Relaxed point defects in Sc4ZnGeS12Ga2 (P21)

Each is one defect in a periodic cell, named by the atoms that it adds and removes. Nearby atoms may have rearranged, and its site needn't be the most stable one. Unless it was free, the lattice is the bulk crystal's, which may come from another functional.

Ga in place of one S atom (Ga9Ge4S47Sc16Zn4, charge +3), loosely relaxed in r2SCAN:
80
Lattice="-7.4184 0 -10.0426 7.4469 0 -10.0377 7.4326 -12.3532 0.0024" pbc="T T T"
Sc 2.888 -4.676 -18.525
S 0.972 -4.97 -16.792
S 4.711 -4.954 -16.744
S 4.698 -10.17 -16.585
S 8.411 -10.225 -16.623
Sc 4.788 -7.552 -16.392
S 0.936 -1.502 -15.419
Ga 6.571 -9.906 -15.29
Ga 2.869 -9.877 -15.23
Ga 0.955 -3.722 -14.884
Ga 4.678 -3.668 -14.883
S 6.626 -7.685 -14.714
S 2.861 -7.634 -14.741
Sc -0.907 -1.478 -13.705
Sc 2.777 -1.433 -13.698
S -0.924 -4.074 -13.607
S 2.816 -4.037 -13.579
S 6.531 -4.028 -13.568
S 2.796 -11.182 -13.389
S 6.509 -11.162 -13.396
S 10.203 -11.137 -13.382
S 0.937 -1.37 -11.846
S -2.789 -1.282 -11.761
S 4.632 -1.212 -11.749
Sc 8.314 -11.309 -11.604
Sc 0.856 -10.995 -11.56
Sc 4.644 -11.002 -11.572
Sc 12.116 -10.9 -11.535
S 4.515 -8.36 -11.496
S 0.929 -8.349 -11.543
S 4.712 -4.632 -10.354
Ge 2.683 -8.701 -10.26
Ge 10.278 -8.58 -10.3
S 0.956 -4.895 -10.292
S 8.424 -4.822 -10.302
S -2.782 -4.67 -10.323
Zn -0.923 -8.744 -10.117
Ga 8.452 -7.011 -10.044
S 6.525 -11.098 -9.881
S 13.897 -11.035 -9.856
Zn 0.935 -2.614 -9.929
Ge -2.72 -2.487 -9.87
Ge 4.646 -2.447 -9.885
S 2.76 -10.877 -9.787
S 10.122 -10.728 -9.845
Zn 5.933 -8.98 -9.821
Zn 8.395 -2.071 -9.75
Sc -0.841 -4.842 -8.594
Sc 2.761 -4.762 -8.642
S -0.953 -2.181 -8.574
S 2.86 -2.141 -8.601
S 6.736 -7.368 -8.491
Sc 6.511 -4.668 -8.536
S -4.512 -2.105 -8.538
S 6.433 -2.118 -8.534
S 2.855 -7.439 -8.39
S -0.931 -7.415 -8.273
S 10.358 -7.367 -8.307
S 0.984 -4.962 -6.75
S 4.663 -5.009 -6.774
S 4.686 -10.178 -6.587
S 8.425 -10.172 -6.539
Sc 0.923 -7.593 -6.507
Sc 4.649 -7.585 -6.401
Sc 8.456 -7.598 -6.357
Ga 2.804 -9.903 -5.256
Ga 6.542 -9.873 -5.25
S 0.921 -1.473 -5.342
S 4.632 -1.48 -5.31
S -2.771 -1.43 -5.286
Ga 0.933 -3.705 -4.864
Ga 4.634 -3.721 -4.883
S 2.817 -7.657 -4.78
S 6.536 -7.633 -4.762
S 2.79 -4.063 -3.555
Sc -0.892 -1.419 -3.603
Sc 2.748 -1.443 -3.624
S 6.46 -11.118 -3.365
S 0.937 -1.23 -1.773
S 4.598 -8.269 -1.524

Ga in place of one S atom (Ga9Ge4S47Sc16Zn4, charge +5), relaxed in r2SCAN:
80
Lattice="-7.4184 0 -10.0426 7.4469 0 -10.0377 7.4326 -12.3532 0.0024" pbc="T T T"
Sc 2.838 -4.811 -18.566
S 0.97 -5.027 -16.727
S 4.66 -5.037 -16.725
S 4.719 -10.305 -16.64
S 8.405 -10.276 -16.639
Sc 4.742 -7.673 -16.537
S 0.892 -1.566 -15.392
Ga 2.86 -9.984 -15.337
Ga 6.56 -9.95 -15.302
S 2.866 -7.751 -14.856
Ga 4.635 -3.775 -14.87
S 6.555 -7.719 -14.815
Ga 0.951 -3.806 -14.81
Sc 2.686 -1.412 -13.757
S -0.888 -4.108 -13.479
S 2.832 -4.009 -13.486
S 6.53 -3.974 -13.521
Sc -0.837 -1.467 -13.535
S 2.827 -11.245 -13.411
S 6.541 -11.182 -13.397
S 10.301 -11.174 -13.432
Sc 12.097 -10.523 -11.777
Sc 1.046 -10.423 -11.814
S 1.061 -1.227 -11.805
S 1.147 -7.973 -11.68
S -2.866 -1.232 -11.727
Sc 8.37 -10.987 -11.559
S 4.687 -8.267 -11.583
S 8.447 -8.317 -11.599
Sc 4.755 -10.905 -11.537
S 4.991 -1.188 -11.516
Zn -0.878 -7.843 -10.514
Ge 2.902 -8.51 -10.303
Ge 10.222 -8.547 -10.311
S 4.695 -4.766 -10.292
S -2.786 -4.657 -10.303
Zn 6.583 -8.774 -10.226
S 0.922 -4.859 -10.219
S 8.337 -4.729 -10.198
S -0.775 -10.533 -9.959
Zn 0.866 -2.568 -9.971
S 6.556 -11.058 -9.886
S 2.71 -10.718 -9.938
S 10.413 -10.749 -9.91
Ge 4.544 -2.676 -9.788
Ge -2.762 -2.482 -9.844
Ga 6.185 -0.228 -9.821
Zn 8.396 -2.69 -9.349
S 2.821 -2.155 -8.571
S -0.983 -2.124 -8.572
Sc 6.572 -5.197 -8.501
Sc -0.881 -4.767 -8.502
Sc 2.699 -4.811 -8.526
S -4.501 -2.06 -8.474
S 2.853 -7.425 -8.37
S 10.259 -7.425 -8.387
S 6.358 -1.913 -8.427
S 6.553 -7.605 -8.274
S -0.912 -7.367 -8.342
S 0.953 -4.987 -6.668
S 4.689 -5.025 -6.726
S 4.677 -10.299 -6.599
S 8.416 -10.323 -6.6
Sc 0.911 -7.657 -6.507
Sc 4.715 -7.683 -6.428
Sc 8.391 -7.714 -6.433
S -2.838 -1.52 -5.375
Ga 6.545 -10.013 -5.315
Ga 2.815 -9.922 -5.301
S 4.794 -1.555 -5.332
S 0.99 -1.495 -5.298
S 2.797 -7.688 -4.835
Ga 4.725 -3.813 -4.813
Ga 0.981 -3.747 -4.79
S 6.556 -7.807 -4.706
Sc -0.991 -1.468 -3.869
Sc 2.976 -1.467 -3.783
S 2.836 -4.012 -3.47
S 6.582 -11.258 -3.339
S 4.535 -8.029 -1.642

Ga in place of one S atom (Ga9Ge4S47Sc16Zn4, charge -1), loosely relaxed in r2SCAN:
80
Lattice="-7.4184 0 -10.0426 7.4469 0 -10.0377 7.4326 -12.3532 0.0024" pbc="T T T"
S 6.501 -10.951 -19.83
Sc 2.81 -4.799 -18.541
S 8.474 -10.253 -16.66
S 4.711 -4.972 -16.685
S 0.979 -4.939 -16.702
S 4.655 -10.222 -16.648
Sc 4.664 -7.573 -16.561
Ga 6.566 -10.023 -15.444
S 0.965 -1.512 -15.294
Ga 2.842 -9.893 -15.241
S 6.639 -7.768 -14.813
S 2.876 -7.66 -14.776
Ga 0.977 -3.732 -14.802
Ga 4.706 -3.703 -14.816
Sc -0.873 -1.49 -13.559
Sc 2.819 -1.456 -13.573
S 6.533 -11.221 -13.482
S -0.894 -4.075 -13.493
S 2.843 -4.074 -13.497
S 6.539 -4.04 -13.459
S 2.826 -11.152 -13.373
S 10.258 -11.208 -13.378
Ga 7.441 -8.632 -12.664
S 0.655 -8.345 -11.797
S 5.194 -8.304 -11.793
S 0.975 -1.344 -11.749
S -2.75 -1.215 -11.656
Sc 8.377 -11.216 -11.576
Sc 4.723 -10.813 -11.58
S 4.652 -1.211 -11.643
Sc 0.893 -10.809 -11.478
Sc 12.074 -10.772 -11.42
Ge 2.707 -8.088 -10.701
Ge 9.915 -8.356 -10.512
S -2.743 -4.655 -10.271
S 4.667 -4.657 -10.252
Zn -1.003 -8.666 -10.194
S 0.991 -4.86 -10.162
S 8.417 -4.862 -10.201
S 2.876 -10.365 -9.981
S 6.559 -11.063 -9.873
S 10.105 -10.653 -9.88
Zn 8.408 -2.551 -9.907
Zn 6.203 -8.857 -9.821
Zn 0.976 -2.575 -9.818
Ge -2.742 -2.477 -9.782
Ge 4.679 -2.473 -9.783
Sc -0.849 -4.828 -8.516
Sc 6.586 -4.782 -8.537
S -0.95 -2.171 -8.497
S 6.49 -2.163 -8.523
S -4.547 -2.147 -8.522
S 2.893 -2.122 -8.493
Sc 2.791 -4.782 -8.446
S -0.897 -7.399 -8.277
S 10.284 -7.373 -8.26
S 6.549 -7.365 -8.24
S 2.87 -7.323 -8.216
Sc 1.049 -7.588 -6.568
S 0.943 -4.932 -6.619
S 4.71 -4.932 -6.642
S 4.692 -10.175 -6.514
S 8.38 -10.192 -6.493
Sc 8.407 -7.58 -6.434
Sc 4.669 -7.536 -6.411
Ga 2.827 -9.913 -5.204
S -2.738 -1.473 -5.186
S 0.944 -1.468 -5.224
S 4.66 -1.46 -5.175
Ga 6.525 -9.845 -5.146
Ga 4.659 -3.693 -4.769
S 2.773 -7.693 -4.698
S 6.544 -7.614 -4.713
Ga 0.944 -3.688 -4.735
Sc -0.863 -1.378 -3.452
Sc 2.76 -1.397 -3.473
S 2.811 -4.036 -3.437
S 6.457 -11.145 -3.302
S 0.965 -1.162 -1.666
S 4.541 -8.271 -1.531

Ga in place of one S atom (Ga9Ge4S47Sc16Zn4, charge -3), loosely relaxed in r2SCAN:
80
Lattice="-7.4184 0 -10.0426 7.4469 0 -10.0377 7.4326 -12.3532 0.0024" pbc="T T T"
Sc 2.756 -4.763 -18.624
S 4.693 -5.02 -16.764
S 4.759 -10.233 -16.75
S 8.393 -10.155 -16.668
S 1.049 -5.034 -16.684
Sc 4.755 -7.591 -16.586
Ga 2.844 -9.913 -15.52
Ga 6.547 -9.884 -15.326
S 0.979 -1.491 -15.288
S -2.777 -1.405 -15.147
S 2.823 -7.721 -14.961
Ga 4.673 -3.697 -14.922
S 6.517 -7.682 -14.798
Ga 1.003 -3.72 -14.843
S 2.885 -11.14 -13.632
Sc 2.882 -1.379 -13.6
S 10.161 -11.118 -13.478
S -0.86 -4.046 -13.509
S 2.867 -4.033 -13.539
S 6.501 -3.924 -13.522
Sc -0.788 -1.44 -13.526
S 6.525 -11.159 -13.433
Sc 0.932 -10.599 -12.087
S 4.739 -1.119 -11.979
Sc 12.126 -10.994 -11.767
S -2.737 -1.384 -11.739
S 1.043 -1.216 -11.736
Sc 4.643 -11.006 -11.605
Sc 8.314 -11.01 -11.529
S 8.407 -8.376 -11.506
S 4.488 -8.533 -11.391
S 1.113 -8.251 -11.425
S 2.508 -11.6 -10.41
Zn -0.82 -8.744 -10.26
Ge 10.252 -8.701 -10.313
S -2.765 -4.687 -10.31
S 0.995 -4.733 -10.208
S 8.329 -4.735 -10.155
Zn 6.439 -8.793 -10.146
S 4.691 -4.303 -10.076
S 6.481 -11.113 -9.888
S 10.308 -10.883 -9.873
Ge 2.732 -9.067 -9.806
Ge -2.764 -2.517 -9.775
Zn 1.015 -2.453 -9.787
Zn 8.22 -2.475 -9.507
Ge 4.792 -2.034 -9.343
Sc -0.828 -4.817 -8.588
Sc 2.801 -4.558 -8.469
S -0.981 -2.171 -8.52
S -0.884 -7.423 -8.364
S 10.274 -7.445 -8.441
Sc 6.508 -4.74 -8.424
S -4.493 -2.214 -8.425
S 6.462 -7.402 -8.32
S 2.806 -7.123 -8.216
S 2.656 -2.091 -8.175
S 6.61 -2.375 -7.809
S 8.367 -10.213 -6.77
S 4.555 -10.124 -6.722
Sc 8.319 -7.588 -6.594
S 0.876 -4.9 -6.631
Sc 0.977 -7.48 -6.507
Sc 4.612 -7.457 -6.506
S 4.617 -4.919 -6.543
Ga 6.469 -9.816 -5.511
S -2.816 -1.485 -5.427
Ga 2.78 -9.828 -5.286
S 0.977 -1.423 -5.266
S 6.55 -7.66 -4.818
Ga 0.916 -3.638 -4.781
S 2.783 -7.636 -4.73
Ga 4.65 -3.639 -4.715
S 6.432 -11.055 -3.659
Sc -1 -1.294 -3.725
Sc 2.728 -1.345 -3.486
S 2.74 -3.958 -3.405
S 4.623 -8.334 -1.511
Ga 0.559 -0.825 -1.138
S 6.634 -11.168 -0.177

Ga in place of one S atom (Ga9Ge4S47Sc16Zn4, charge +2, atomic moments summing to 0.6 μB), loosely relaxed in r2SCAN:
80
Lattice="-7.4184 0 -10.0426 7.4469 0 -10.0377 7.4326 -12.3532 0.0024" pbc="T T T"
Sc 2.866 -4.775 -18.535
S 0.975 -4.958 -16.763
S 4.703 -4.97 -16.734
S 4.696 -10.2 -16.57
S 8.413 -10.227 -16.6
Sc 4.769 -7.58 -16.432
S 0.943 -1.485 -15.376
Ga 6.565 -9.908 -15.278
Ga 2.854 -9.877 -15.23
Ga 0.96 -3.709 -14.866
Ga 4.674 -3.68 -14.873
S 2.848 -7.634 -14.78
S 6.61 -7.686 -14.717
Sc -0.897 -1.466 -13.661
Sc 2.788 -1.426 -13.658
S -0.915 -4.061 -13.578
S 2.818 -4.034 -13.555
S 6.531 -4.03 -13.555
S 2.81 -11.167 -13.371
S 6.523 -11.156 -13.38
S 10.222 -11.131 -13.366
S 0.947 -1.343 -11.807
S -2.781 -1.259 -11.727
S 4.642 -1.213 -11.719
Sc 8.341 -11.27 -11.584
S 4.501 -8.315 -11.563
Sc 0.873 -10.999 -11.526
Sc 4.668 -10.954 -11.548
Sc 12.12 -10.86 -11.496
S 0.951 -8.355 -11.546
Ga 8.1 -7.112 -10.746
Ge 2.715 -8.677 -10.267
Ge 10.286 -8.448 -10.319
S 0.949 -4.878 -10.27
S 8.403 -4.878 -10.278
S -2.774 -4.69 -10.322
S 4.693 -4.661 -10.332
Zn -0.883 -8.737 -10.112
Zn 6.127 -8.786 -10.033
S 6.553 -10.968 -9.89
S 10.13 -10.635 -9.86
Zn 0.925 -2.599 -9.899
Ge -2.747 -2.509 -9.855
Ge 4.661 -2.475 -9.864
Zn 8.371 -2.329 -9.861
S 13.918 -11.03 -9.83
S 2.793 -10.85 -9.776
Sc -0.851 -4.843 -8.574
Sc 2.755 -4.759 -8.616
S -4.564 -2.179 -8.568
S -0.979 -2.181 -8.557
S 6.46 -2.172 -8.55
S 2.868 -2.146 -8.585
Sc 6.512 -4.764 -8.504
S 2.835 -7.432 -8.389
S 6.624 -7.366 -8.359
S -0.91 -7.413 -8.269
S 10.347 -7.392 -8.287
S 0.973 -4.961 -6.725
S 4.639 -4.995 -6.736
S 4.687 -10.211 -6.558
S 8.413 -10.201 -6.526
Sc 0.93 -7.602 -6.485
Sc 4.7 -7.6 -6.464
Sc 8.423 -7.608 -6.414
S 0.928 -1.471 -5.326
S 4.647 -1.469 -5.279
S -2.772 -1.441 -5.267
Ga 2.819 -9.892 -5.241
Ga 6.54 -9.884 -5.227
Ga 4.641 -3.711 -4.855
S 2.832 -7.649 -4.797
S 6.54 -7.645 -4.761
Ga 0.938 -3.699 -4.842
Sc -0.89 -1.412 -3.583
Sc 2.755 -1.421 -3.602
S 2.793 -4.044 -3.526
S 6.473 -11.126 -3.336
S 0.943 -1.228 -1.768
S 4.677 -8.257 -1.513

Ga in place of one S atom (Ga9Ge4S47Sc16Zn4, charge +4, atomic moments summing to 0.6 μB), loosely relaxed in r2SCAN:
80
Lattice="-7.4184 0 -10.0426 7.4469 0 -10.0377 7.4326 -12.3532 0.0024" pbc="T T T"
Sc 2.806 -4.779 -18.594
S 0.974 -4.998 -16.737
S 4.648 -5.019 -16.749
S 4.693 -10.278 -16.611
S 8.41 -10.251 -16.597
Sc 4.722 -7.654 -16.523
S 0.92 -1.534 -15.381
Ga 2.835 -9.942 -15.305
Ga 6.544 -9.927 -15.289
S 2.831 -7.707 -14.857
Ga 4.628 -3.771 -14.881
S 6.541 -7.695 -14.796
Ga 0.953 -3.775 -14.827
Sc 2.706 -1.41 -13.716
S -0.887 -4.08 -13.49
S 2.822 -4.019 -13.501
S 6.525 -3.981 -13.535
Sc -0.824 -1.447 -13.549
S 2.81 -11.219 -13.384
S 6.53 -11.164 -13.388
S 10.291 -11.175 -13.393
S 1.043 -1.222 -11.787
Sc 1.01 -10.498 -11.725
S -2.843 -1.219 -11.739
Sc 12.089 -10.752 -11.613
S 4.665 -8.258 -11.569
S 8.457 -8.324 -11.589
S 1.105 -8.043 -11.632
S 4.9 -1.187 -11.58
Sc 8.351 -10.976 -11.537
Sc 4.747 -10.883 -11.524
Zn -0.873 -8.177 -10.388
Ge 10.221 -8.604 -10.287
Ge 2.885 -8.527 -10.283
S 8.348 -4.772 -10.251
S -2.788 -4.657 -10.324
S 4.662 -4.673 -10.288
Ga 6.895 -0.624 -10.318
Zn 6.578 -8.726 -10.204
S 0.93 -4.841 -10.226
S 6.536 -11.015 -9.861
S -0.805 -10.798 -9.911
S 2.739 -10.73 -9.885
Zn 0.879 -2.555 -9.944
Ge -2.755 -2.483 -9.865
S 10.314 -10.79 -9.816
Ge 4.544 -2.561 -9.754
Zn 8.447 -2.627 -9.715
S -4.545 -2.062 -8.565
S -0.996 -2.134 -8.569
Sc 6.559 -5 -8.517
Sc -0.886 -4.786 -8.535
Sc 2.705 -4.77 -8.539
S 2.793 -2.114 -8.533
S 6.371 -1.995 -8.474
S 2.839 -7.404 -8.366
S 10.258 -7.411 -8.397
S 6.533 -7.467 -8.306
S -0.91 -7.386 -8.314
S 0.941 -4.969 -6.679
S 4.665 -4.999 -6.717
S 4.67 -10.272 -6.571
S 8.398 -10.292 -6.58
Sc 8.366 -7.673 -6.469
Sc 0.915 -7.639 -6.476
Sc 4.717 -7.648 -6.45
S -2.845 -1.516 -5.376
Ga 6.536 -9.977 -5.281
S 0.969 -1.473 -5.273
S 4.79 -1.527 -5.338
Ga 2.822 -9.897 -5.247
S 2.812 -7.659 -4.816
Ga 4.721 -3.783 -4.817
Ga 0.972 -3.729 -4.8
S 6.549 -7.762 -4.723
Sc -1.02 -1.46 -3.836
Sc 2.971 -1.43 -3.782
S 2.83 -3.98 -3.475
S 6.564 -11.241 -3.325
S 4.576 -8.215 -1.58

Ga in place of one S atom (Ga9Ge4S47Sc16Zn4, charge -2, atomic moments summing to 0.6 μB), loosely relaxed in r2SCAN:
80
Lattice="-7.4184 0 -10.0426 7.4469 0 -10.0377 7.4326 -12.3532 0.0024" pbc="T T T"
Sc 2.764 -4.788 -18.632
S 4.678 -5.022 -16.772
S 4.755 -10.236 -16.743
S 8.393 -10.146 -16.668
S 1.038 -5.034 -16.702
Sc 4.748 -7.599 -16.57
Ga 2.839 -9.925 -15.519
Ga 6.548 -9.884 -15.324
S 0.975 -1.51 -15.303
S -2.712 -1.441 -15.211
S 2.816 -7.732 -14.951
Ga 4.653 -3.73 -14.918
S 6.507 -7.684 -14.783
Ga 1.008 -3.74 -14.847
S 2.867 -11.156 -13.624
Sc 2.857 -1.389 -13.604
S 10.15 -11.124 -13.486
S -0.845 -4.059 -13.498
S 2.86 -4.045 -13.528
S 6.493 -3.929 -13.52
Sc -0.768 -1.448 -13.524
S 6.52 -11.167 -13.436
Sc 0.94 -10.498 -12.081
S 4.726 -1.109 -11.993
Sc 12.102 -10.985 -11.787
S -2.74 -1.355 -11.75
S 1.044 -1.216 -11.734
Sc 4.657 -10.978 -11.611
Sc 8.311 -11.002 -11.531
S 8.412 -8.372 -11.51
S 4.494 -8.508 -11.395
S 1.135 -8.198 -11.369
S 2.487 -11.531 -10.411
Ge 10.255 -8.697 -10.317
S -2.764 -4.691 -10.319
Zn -0.829 -8.684 -10.237
S 8.329 -4.76 -10.183
S 0.987 -4.735 -10.202
Zn 6.447 -8.784 -10.149
S 4.67 -4.328 -10.091
S 6.475 -11.105 -9.893
S 10.31 -10.881 -9.882
Ge 2.774 -9.02 -9.777
Ge -2.761 -2.521 -9.805
Zn 1.009 -2.456 -9.784
Zn 8.249 -2.567 -9.499
Ge 4.736 -2.058 -9.388
Sc -0.83 -4.81 -8.58
Sc 2.79 -4.569 -8.465
S -4.507 -2.197 -8.471
S -0.995 -2.162 -8.534
S 10.273 -7.448 -8.439
Sc 6.49 -4.757 -8.446
S -0.886 -7.407 -8.336
S 6.46 -7.406 -8.315
S 2.804 -7.124 -8.187
S 2.65 -2.101 -8.166
S 6.609 -2.35 -7.888
S 8.371 -10.224 -6.777
S 4.564 -10.135 -6.707
Sc 8.319 -7.598 -6.586
S 0.876 -4.893 -6.622
S 4.636 -4.929 -6.558
Sc 0.971 -7.477 -6.475
Sc 4.622 -7.474 -6.483
Ga 6.486 -9.841 -5.504
S -2.843 -1.514 -5.447
Ga 2.778 -9.826 -5.286
S 0.971 -1.408 -5.217
S 6.558 -7.685 -4.8
Ga 0.916 -3.637 -4.772
S 2.79 -7.637 -4.716
Ga 4.685 -3.68 -4.72
Sc -1.072 -1.33 -3.758
S 6.464 -11.084 -3.638
Sc 2.849 -1.374 -3.589
S 2.763 -3.955 -3.419
S 4.629 -8.329 -1.514
Ga 0.542 -0.705 -0.95
S 6.619 -11.124 -0.175

Ga in place of one Zn atom (Ga9Ge4S48Sc16Zn3, charge +1), relaxed in r2SCAN:
80
Lattice="-7.4184 0 -10.0426 7.4469 0 -10.0377 7.4326 -12.3532 0.0024" pbc="T T T"
S 6.532 -11.012 -19.859
Sc 2.76 -4.738 -18.638
S 4.651 -4.962 -16.764
S 0.965 -4.94 -16.761
S 4.663 -10.207 -16.558
S 8.39 -10.218 -16.546
Sc 4.7 -7.591 -16.502
S 0.943 -1.457 -15.348
Ga 2.815 -9.856 -15.218
Ga 6.52 -9.88 -15.245
Ga 0.954 -3.692 -14.871
Ga 4.667 -3.686 -14.884
S 2.804 -7.609 -14.838
S 6.527 -7.646 -14.766
S -0.916 -4.025 -13.568
S 2.809 -4.019 -13.555
S 6.519 -4.035 -13.556
Sc -0.898 -1.417 -13.635
Sc 2.791 -1.399 -13.641
S 6.517 -11.135 -13.354
S 10.245 -11.153 -13.338
S 2.826 -11.14 -13.346
S 0.955 -1.216 -11.761
S -2.77 -1.228 -11.715
S 4.639 -1.228 -11.709
Sc 0.903 -10.983 -11.509
Sc 4.71 -10.899 -11.48
Sc 8.337 -10.928 -11.493
Sc 12.139 -10.898 -11.476
S 0.996 -8.328 -11.54
S 4.603 -8.299 -11.515
S 8.434 -8.318 -11.53
Ge 2.788 -8.652 -10.271
Ge 10.228 -8.633 -10.252
S 0.935 -4.76 -10.279
S 8.371 -4.82 -10.257
S -2.757 -4.657 -10.331
S 4.637 -4.661 -10.329
Zn -0.901 -8.726 -10.161
Zn 6.532 -8.706 -10.145
Ga 0.925 -2.531 -9.951
Ge -2.766 -2.484 -9.862
Ge 4.671 -2.487 -9.857
Zn 8.355 -2.531 -9.927
S 6.525 -11.001 -9.816
S 2.803 -10.819 -9.75
S 10.233 -10.808 -9.742
Sc 2.779 -4.792 -8.554
Sc 6.558 -4.82 -8.569
S -4.545 -2.124 -8.578
S -0.927 -2.149 -8.583
S 2.807 -2.123 -8.602
Sc -0.91 -4.871 -8.526
S 6.428 -2.162 -8.549
S 2.797 -7.412 -8.381
S 10.243 -7.398 -8.371
S -0.92 -7.4 -8.305
S 6.499 -7.388 -8.296
S 0.95 -4.952 -6.715
S 4.634 -4.961 -6.724
S 4.645 -10.207 -6.514
S 8.374 -10.208 -6.506
Sc 0.903 -7.613 -6.461
Sc 4.692 -7.589 -6.461
Sc 8.331 -7.597 -6.475
S 0.928 -1.47 -5.311
S -2.768 -1.443 -5.255
S 4.644 -1.441 -5.255
Ga 2.799 -9.862 -5.172
Ga 6.505 -9.872 -5.206
S 2.791 -7.615 -4.791
Ga 0.939 -3.699 -4.818
Ga 4.632 -3.684 -4.845
S 6.515 -7.638 -4.728
Sc -0.881 -1.411 -3.559
Sc 2.745 -1.388 -3.569
S 2.793 -4.024 -3.507
S 6.488 -11.124 -3.318
S 0.94 -1.21 -1.737
S 4.588 -8.296 -1.476

Ga in place of one Zn atom (Ga9Ge4S48Sc16Zn3, charge -1), relaxed in r2SCAN:
80
Lattice="-7.4184 0 -10.0426 7.4469 0 -10.0377 7.4326 -12.3532 0.0024" pbc="T T T"
S 6.531 -11.023 -19.861
Sc 2.792 -4.636 -18.604
S 2.611 -2.212 -18.264
S 0.928 -4.993 -16.735
S 4.659 -4.978 -16.713
S 4.66 -10.196 -16.588
S 8.408 -10.224 -16.587
Sc 4.708 -7.567 -16.545
Ga 6.537 -9.859 -15.303
Ga 2.79 -9.825 -15.281
S 0.943 -1.447 -15.323
S 2.792 -7.593 -14.879
Ga 0.922 -3.682 -14.889
Ga 4.663 -3.691 -14.855
S 6.536 -7.641 -14.797
Sc -0.995 -1.378 -13.662
S -0.944 -4.008 -13.589
S 2.783 -4.034 -13.553
Sc 2.75 -1.429 -13.601
S 6.54 -4.045 -13.55
S 2.748 -11.082 -13.423
S 6.581 -11.085 -13.421
S 10.247 -11.173 -13.339
S -2.789 -1.112 -11.972
S 0.91 -1.247 -11.723
S 4.642 -1.248 -11.701
Sc 4.697 -10.981 -11.644
S 4.595 -8.298 -11.566
Sc 0.9 -11.015 -11.522
Sc 8.328 -10.975 -11.497
Sc 12.132 -10.923 -11.47
S 8.438 -8.351 -11.532
S 0.989 -8.349 -11.546
Ge 2.805 -8.686 -10.311
S 0.95 -4.758 -10.281
S 8.387 -4.821 -10.265
S 4.649 -4.689 -10.346
Zn 6.5 -8.74 -10.189
Ge 10.22 -8.652 -10.236
S -2.749 -4.358 -10.158
Zn -0.896 -8.728 -10.144
S 6.477 -11.03 -9.882
Ga 0.915 -2.528 -9.851
Ge 4.687 -2.518 -9.856
Zn 8.4 -2.526 -9.863
S 2.829 -10.851 -9.812
S 10.224 -10.836 -9.739
Ge -2.784 -2.065 -9.514
Sc 2.777 -4.814 -8.571
Sc 6.59 -4.837 -8.601
S 2.862 -2.15 -8.594
S 6.426 -2.19 -8.551
Sc -0.911 -4.74 -8.512
S 2.807 -7.443 -8.412
S 10.233 -7.407 -8.375
S -0.915 -7.386 -8.313
S 6.487 -7.419 -8.332
S -0.621 -2.256 -8.218
S 1.007 -5.012 -6.681
S 4.646 -5.006 -6.747
S 8.35 -10.215 -6.553
S 4.644 -10.243 -6.527
Sc 0.904 -7.601 -6.501
Sc 4.688 -7.613 -6.487
Sc 8.321 -7.588 -6.515
S 4.639 -1.474 -5.403
S 0.917 -1.465 -5.296
Ga 2.798 -9.893 -5.183
Ga 6.504 -9.897 -5.218
S -2.774 -1.449 -5.197
Ga 4.629 -3.69 -4.891
S 2.797 -7.653 -4.805
Ga 0.965 -3.693 -4.829
S 6.505 -7.671 -4.745
Sc 2.822 -1.346 -3.61
S 2.816 -4.006 -3.523
Sc -0.848 -1.436 -3.528
S 6.475 -11.139 -3.318
S 0.984 -1.223 -1.72
S 4.583 -8.325 -1.463

Ga in place of one Sc atom (Ga9Ge4S48Sc15Zn4, charge -2), relaxed in r2SCAN:
80
Lattice="-7.4184 0 -10.0426 7.4469 0 -10.0377 7.4326 -12.3532 0.0024" pbc="T T T"
S 6.521 -11.012 -19.846
Sc 2.769 -4.816 -18.485
S 0.894 -4.903 -16.702
S 4.723 -4.914 -16.702
S 4.639 -10.19 -16.521
S 8.368 -10.219 -16.542
Sc 4.623 -7.539 -16.464
S 0.91 -1.426 -15.346
Ga 2.819 -9.862 -15.153
Ga 6.496 -9.893 -15.202
S -2.668 -1.423 -15.183
Ga 0.956 -3.647 -14.851
Ga 4.69 -3.643 -14.856
S 6.536 -7.654 -14.773
S 2.806 -7.64 -14.683
Ga -0.8 -1.366 -13.692
S 2.819 -3.999 -13.551
Sc 2.769 -1.362 -13.597
S 6.551 -4.024 -13.542
S -0.898 -3.888 -13.522
S 6.489 -11.264 -13.382
S 10.259 -11.159 -13.397
S 2.827 -11.178 -13.303
S 8.157 -8.498 -11.898
S 0.852 -1.232 -11.874
S -2.77 -1.265 -11.662
S 4.657 -1.253 -11.722
Sc 0.883 -11.004 -11.467
Sc 8.351 -10.927 -11.522
Sc 12.113 -10.834 -11.507
S 1.008 -8.371 -11.526
S 4.588 -8.351 -11.506
Sc 4.734 -10.962 -11.433
Ge 10.185 -8.312 -10.58
Ge 2.788 -8.685 -10.257
S 0.922 -4.868 -10.279
S -2.821 -4.669 -10.275
S 4.654 -4.686 -10.344
Zn -0.957 -8.718 -10.214
Zn 6.57 -8.737 -10.213
S 8.406 -4.852 -10.201
Zn 0.875 -2.562 -10.029
S 10.224 -10.591 -9.898
Zn 8.379 -2.567 -9.868
Ge 4.661 -2.503 -9.86
S 6.528 -11.024 -9.786
Ge -2.802 -2.488 -9.787
S 2.8 -10.852 -9.719
Sc 6.553 -4.857 -8.577
Sc -0.894 -4.844 -8.577
Sc 2.733 -4.757 -8.621
S -0.964 -2.195 -8.559
S 2.823 -2.152 -8.641
S 6.426 -2.196 -8.55
S -4.587 -2.133 -8.499
S 2.803 -7.423 -8.388
S -0.978 -7.409 -8.319
S 6.549 -7.419 -8.322
S 10.248 -7.29 -8.111
S 0.954 -4.957 -6.726
S 4.623 -4.959 -6.733
S 4.678 -10.196 -6.511
S 8.4 -10.188 -6.47
Sc 0.856 -7.62 -6.508
Sc 4.726 -7.583 -6.504
Sc 8.43 -7.552 -6.445
S 0.987 -1.48 -5.279
Ga 2.802 -9.848 -5.201
Ga 6.533 -9.841 -5.175
S -2.756 -1.41 -5.223
S 2.787 -7.604 -4.856
Ga 4.676 -3.681 -4.851
Ga 0.964 -3.71 -4.827
S 6.512 -7.607 -4.745
S 2.822 -4.054 -3.523
Sc -0.863 -1.396 -3.538
Sc 2.782 -1.409 -3.488
S 6.541 -11.169 -3.339
S 4.818 -8.411 -1.806
S 0.947 -1.246 -1.695
